Relaxed structures: Fm-3m Co2FeAl(111) on F-43m BN(110)

4 cells of Co2FeAl(111) on 6 of BN(110), with [1-21] along [001]; the film is strained by +4.5% and −4.0% in the plane and −0.2% along its normal. The learned potential PET-MAD placed the film on the substrate, for up to three pairs of terminations. DFT then relaxed up to 6 Å on each side of the interface, with the rest of the substrate held and the rest of the film rigid, and the same atoms of each slab alone.

The strained slab of Fm-3m Co2FeAl(111) alone (16 Al, 32 Co and 16 Fe atoms), relaxed in r2SCAN+rVV10:
64
Lattice="0 7.2211 0 -7.6592 0 0 0 0 25.6" pbc="T T F"
Co -4.132 1.258 6.74
Co -0.303 1.258 6.74
Co -6.047 4.868 6.74
Co -2.217 4.868 6.74
Fe -6.051 2.507 7.566
Fe -2.222 2.507 7.566
Fe -4.137 6.117 7.566
Fe -0.307 6.117 7.566
Co -6.052 0.133 8.196
Co -2.222 0.133 8.196
Co -4.137 3.744 8.195
Co -0.307 3.744 8.195
Al -4.136 1.367 9.13
Al -0.306 1.367 9.13
Al -6.051 4.978 9.13
Al -2.221 4.978 9.13
Co -6.05 2.613 9.928
Co -2.221 2.613 9.928
Co -4.136 6.224 9.928
Co -0.306 6.224 9.928
Fe -6.051 0.228 10.75
Fe -2.221 0.228 10.75
Fe -4.136 3.838 10.75
Fe -0.306 3.838 10.75
Co -4.136 1.456 11.557
Co -0.307 1.456 11.557
Co -6.051 5.066 11.557
Co -2.221 5.066 11.557
Al -6.051 2.707 12.394
Al -2.221 2.707 12.394
Al -4.136 6.317 12.394
Al -0.306 6.317 12.394
Co -6.051 0.3 13.206
Co -2.221 0.3 13.206
Co -4.136 3.91 13.206
Co -0.306 3.91 13.206
Fe -4.136 1.503 14.019
Fe -0.306 1.503 14.019
Fe -6.051 5.114 14.019
Fe -2.221 5.114 14.019
Co -6.051 2.707 14.832
Co -2.221 2.707 14.832
Co -4.136 6.317 14.832
Co -0.306 6.317 14.832
Al -6.051 0.3 15.644
Al -2.221 0.3 15.644
Al -4.136 3.91 15.644
Al -0.306 3.91 15.644
Co -4.136 1.503 16.457
Co -0.306 1.503 16.457
Co -6.051 5.114 16.457
Co -2.221 5.114 16.457
Fe -6.051 2.707 17.27
Fe -2.221 2.707 17.27
Fe -4.136 6.317 17.27
Fe -0.306 6.317 17.27
Co -6.051 0.3 18.082
Co -2.221 0.3 18.082
Co -4.136 3.91 18.082
Co -0.306 3.91 18.082
Al -4.136 1.503 18.895
Al -0.306 1.503 18.895
Al -6.051 5.114 18.895
Al -2.221 5.114 18.895

The interface (16 Al, 66 B, 32 Co, 16 Fe and 66 N atoms), relaxed in r2SCAN+rVV10:
196
Lattice="0 7.2211 0 -7.6592 0 0 0 0 40.32" pbc="T T F"
N -6.383 2.765 6.831
N -3.83 2.765 6.831
N -1.277 2.765 6.831
N -6.383 6.375 6.831
N -3.83 6.375 6.831
N -1.277 6.375 6.831
B -5.107 3.421 7.05
B -2.554 3.421 7.05
B -0.001 3.421 7.05
B -5.107 7.031 7.05
B -2.554 7.031 7.05
B -0.001 7.031 7.05
N -5.106 0.923 8.071
N -2.553 0.923 8.071
N 0 0.923 8.071
B -6.383 1.801 8.054
B -3.83 1.801 8.054
B -1.277 1.801 8.054
N -5.106 4.534 8.071
N -2.553 4.534 8.071
N 0 4.534 8.071
B -6.383 5.412 8.054
B -3.83 5.412 8.054
B -1.277 5.412 8.054
N -6.383 2.706 9.378
N -3.83 2.706 9.378
N -1.277 2.706 9.378
B -5.106 3.607 9.395
B -2.553 3.607 9.395
B 0 3.607 9.395
N -6.383 6.317 9.378
N -3.83 6.317 9.378
N -1.277 6.317 9.378
B -5.106 7.217 9.395
B -2.553 7.217 9.395
B 0 7.217 9.395
N -5.106 0.903 10.647
N -2.553 0.903 10.647
N 0 0.903 10.647
B -6.383 1.805 10.647
B -3.83 1.805 10.647
B -1.276 1.805 10.647
N -5.106 4.513 10.647
N -2.553 4.513 10.647
N 0 4.513 10.647
B -6.383 5.416 10.647
B -3.83 5.416 10.647
B -1.276 5.416 10.647
B -5.106 0 11.924
B -2.553 0 11.924
B 0 0 11.924
N -6.383 2.708 11.924
N -3.83 2.708 11.924
N -1.276 2.708 11.924
B -5.106 3.611 11.924
B -2.553 3.611 11.924
B 0 3.611 11.924
N -6.383 6.319 11.924
N -3.83 6.319 11.924
N -1.276 6.319 11.924
N -5.106 0.903 13.2
N -2.553 0.903 13.2
N 0 0.903 13.2
B -6.383 1.805 13.2
B -3.83 1.805 13.2
B -1.276 1.805 13.2
N -5.106 4.513 13.2
N -2.553 4.513 13.2
N 0 4.513 13.2
B -6.383 5.416 13.2
B -3.83 5.416 13.2
B -1.276 5.416 13.2
B -5.106 0 14.477
B -2.553 0 14.477
B 0 0 14.477
N -6.383 2.708 14.477
N -3.83 2.708 14.477
N -1.276 2.708 14.477
B -5.106 3.611 14.477
B -2.553 3.611 14.477
B 0 3.611 14.477
N -6.383 6.319 14.477
N -3.83 6.319 14.477
N -1.276 6.319 14.477
N -5.106 0.903 15.753
N -2.553 0.903 15.753
N 0 0.903 15.753
B -6.383 1.805 15.753
B -3.83 1.805 15.753
B -1.276 1.805 15.753
N -5.106 4.513 15.753
N -2.553 4.513 15.753
N 0 4.513 15.753
B -6.383 5.416 15.753
B -3.83 5.416 15.753
B -1.276 5.416 15.753
N -6.383 2.704 17.032
N -3.831 2.704 17.02
N -1.275 2.708 17.017
B -5.106 3.602 17.011
B -2.553 3.605 17.034
B 0 3.605 17.028
N -6.383 6.318 17.017
N -3.829 6.316 17.017
N -1.277 6.314 17.033
B -5.107 7.217 17.034
B -2.553 7.213 17.011
B 0.001 7.214 17.026
N -5.106 0.902 18.328
N -2.552 0.932 18.314
N -0.006 0.913 18.327
B -6.383 1.771 18.336
B -3.847 1.795 18.308
B -1.271 1.813 18.305
N -7.652 4.527 18.328
N -5.106 4.541 18.314
N -2.556 4.513 18.328
B -6.386 5.424 18.305
B -3.814 5.408 18.307
B -1.277 5.381 18.337
B -5.121 3.491 19.373
B -2.537 7.101 19.37
N -6.365 2.742 19.549
N -3.867 2.734 19.519
N -1.275 2.748 19.499
B -7.638 3.529 19.514
N -3.789 6.345 19.52
N -6.384 6.361 19.499
B -0.022 7.139 19.515
B -2.576 3.533 19.596
N -1.295 6.352 19.552
B -5.081 7.143 19.596
Fe -4.668 1.933 21.208
Fe -2.981 5.543 21.208
Fe -1.049 2.039 21.266
Fe -6.603 5.651 21.266
Co -6.668 3.288 21.612
Co -0.982 6.898 21.618
Co -2.863 3.284 21.973
Co -4.788 6.895 21.973
Al -2.845 0.846 22.724
Al -6.731 0.878 22.653
Al -4.806 4.457 22.723
Al -0.919 4.487 22.652
Co -4.795 2.093 23.534
Co -2.856 5.703 23.533
Co -0.943 2.112 23.563
Co -6.708 5.723 23.563
Fe -6.697 3.333 24.358
Fe -2.87 3.331 24.394
Fe -4.781 6.941 24.394
Fe -0.954 6.944 24.358
Co -6.702 0.959 25.15
Co -0.949 4.569 25.15
Co -2.863 0.955 25.174
Co -4.789 4.566 25.173
Al -4.785 2.195 25.998
Al -0.95 2.203 26.008
Al -6.702 5.813 26.008
Al -2.866 5.806 25.998
Co -6.698 3.445 26.817
Co -2.868 3.445 26.817
Co -4.783 7.055 26.817
Co -0.953 7.055 26.817
Fe -6.698 1.038 27.629
Fe -2.868 1.038 27.629
Fe -4.783 4.648 27.629
Fe -0.953 4.648 27.629
Co -4.783 2.241 28.442
Co -0.953 2.241 28.442
Co -6.698 5.852 28.442
Co -2.868 5.852 28.442
Al -6.698 3.445 29.255
Al -2.868 3.445 29.255
Al -4.783 7.055 29.255
Al -0.953 7.055 29.255
Co -6.698 1.038 30.067
Co -2.868 1.038 30.067
Co -4.783 4.648 30.067
Co -0.953 4.648 30.067
Fe -4.783 2.241 30.88
Fe -0.953 2.241 30.88
Fe -6.698 5.852 30.88
Fe -2.868 5.852 30.88
Co -6.698 3.445 31.692
Co -2.868 3.445 31.692
Co -4.783 7.055 31.692
Co -0.953 7.055 31.692
Al -6.698 1.038 32.505
Al -2.868 1.038 32.505
Al -4.783 4.648 32.505
Al -0.953 4.648 32.505
Co -4.783 2.241 33.318
Co -0.953 2.241 33.318
Co -6.698 5.852 33.318
Co -2.868 5.852 33.318

The strained slab of Fm-3m Co2FeAl(111) alone (16 Al, 32 Co and 16 Fe atoms), relaxed in r2SCAN+rVV10:
64
Lattice="0 7.2211 0 -7.6592 0 0 0 0 25.6" pbc="T T F"
Fe -4.79 2.676 6.779
Fe -0.961 2.676 6.779
Fe -6.705 6.287 6.779
Fe -2.875 6.287 6.779
Co -4.79 0.308 7.487
Co -0.961 0.308 7.487
Co -6.705 3.918 7.487
Co -2.876 3.918 7.487
Al -6.705 1.544 8.271
Al -2.875 1.544 8.271
Al -4.79 5.155 8.271
Al -0.961 5.155 8.271
Co -4.79 2.776 9.097
Co -0.961 2.776 9.097
Co -6.705 6.387 9.097
Co -2.875 6.387 9.097
Fe -4.79 0.387 9.961
Fe -0.96 0.387 9.961
Fe -6.705 3.998 9.961
Fe -2.875 3.998 9.961
Co -6.705 1.616 10.74
Co -2.875 1.616 10.74
Co -4.79 5.226 10.74
Co -0.96 5.226 10.74
Al -4.79 2.841 11.573
Al -0.96 2.841 11.573
Al -6.705 6.451 11.573
Al -2.875 6.451 11.573
Co -4.79 0.467 12.394
Co -0.96 0.467 12.394
Co -6.705 4.077 12.394
Co -2.875 4.077 12.394
Fe -6.705 1.67 13.206
Fe -2.875 1.67 13.206
Fe -4.79 5.281 13.206
Fe -0.96 5.281 13.206
Co -4.79 2.874 14.019
Co -0.96 2.874 14.019
Co -6.705 6.484 14.019
Co -2.875 6.484 14.019
Al -4.79 0.467 14.832
Al -0.96 0.467 14.832
Al -6.705 4.077 14.832
Al -2.875 4.077 14.832
Co -6.705 1.67 15.644
Co -2.875 1.67 15.644
Co -4.79 5.281 15.644
Co -0.96 5.281 15.644
Fe -4.79 2.874 16.457
Fe -0.96 2.874 16.457
Fe -6.705 6.484 16.457
Fe -2.875 6.484 16.457
Co -4.79 0.467 17.27
Co -0.96 0.467 17.27
Co -6.705 4.077 17.27
Co -2.875 4.077 17.27
Al -6.705 1.67 18.082
Al -2.875 1.67 18.082
Al -4.79 5.281 18.082
Al -0.96 5.281 18.082
Co -4.79 2.874 18.895
Co -0.96 2.874 18.895
Co -6.705 6.484 18.895
Co -2.875 6.484 18.895

The strained slab of Fm-3m Co2FeAl(111) alone (16 Al, 32 Co and 16 Fe atoms), relaxed in r2SCAN+rVV10:
64
Lattice="0 7.2211 0 -7.6592 0 0 0 0 25.6" pbc="T T F"
Al -6.069 2.266 6.761
Al -2.24 2.266 6.761
Al -4.155 5.876 6.761
Al -0.325 5.876 6.761
Co -4.155 0.995 7.584
Co -0.325 0.995 7.584
Co -6.069 4.605 7.584
Co -2.24 4.605 7.584
Fe -4.155 3.362 8.207
Fe -0.325 3.362 8.207
Fe -6.069 6.973 8.207
Fe -2.24 6.973 8.207
Co -6.069 2.13 9.154
Co -2.24 2.13 9.154
Co -4.154 5.74 9.154
Co -0.325 5.74 9.154
Al -4.155 0.87 9.952
Al -0.325 0.87 9.952
Al -6.069 4.48 9.952
Al -2.24 4.48 9.952
Co -4.155 3.242 10.752
Co -0.325 3.242 10.752
Co -6.069 6.852 10.752
Co -2.24 6.852 10.752
Fe -6.069 2.011 11.563
Fe -2.24 2.011 11.563
Fe -4.155 5.622 11.563
Fe -0.325 5.622 11.563
Co -4.155 0.762 12.394
Co -0.325 0.762 12.394
Co -6.069 4.372 12.394
Co -2.24 4.372 12.394
Al -4.155 3.169 13.206
Al -0.325 3.169 13.206
Al -6.069 6.779 13.206
Al -2.24 6.779 13.206
Co -6.069 1.965 14.019
Co -2.24 1.965 14.019
Co -4.155 5.576 14.019
Co -0.325 5.576 14.019
Fe -4.155 0.762 14.832
Fe -0.325 0.762 14.832
Fe -6.069 4.372 14.832
Fe -2.24 4.372 14.832
Co -4.155 3.169 15.644
Co -0.325 3.169 15.644
Co -6.069 6.779 15.644
Co -2.24 6.779 15.644
Al -6.069 1.965 16.457
Al -2.24 1.965 16.457
Al -4.155 5.576 16.457
Al -0.325 5.576 16.457
Co -4.155 0.762 17.27
Co -0.325 0.762 17.27
Co -6.069 4.372 17.27
Co -2.24 4.372 17.27
Fe -4.155 3.169 18.082
Fe -0.325 3.169 18.082
Fe -6.069 6.779 18.082
Fe -2.24 6.779 18.082
Co -6.069 1.965 18.895
Co -2.24 1.965 18.895
Co -4.155 5.576 18.895
Co -0.325 5.576 18.895
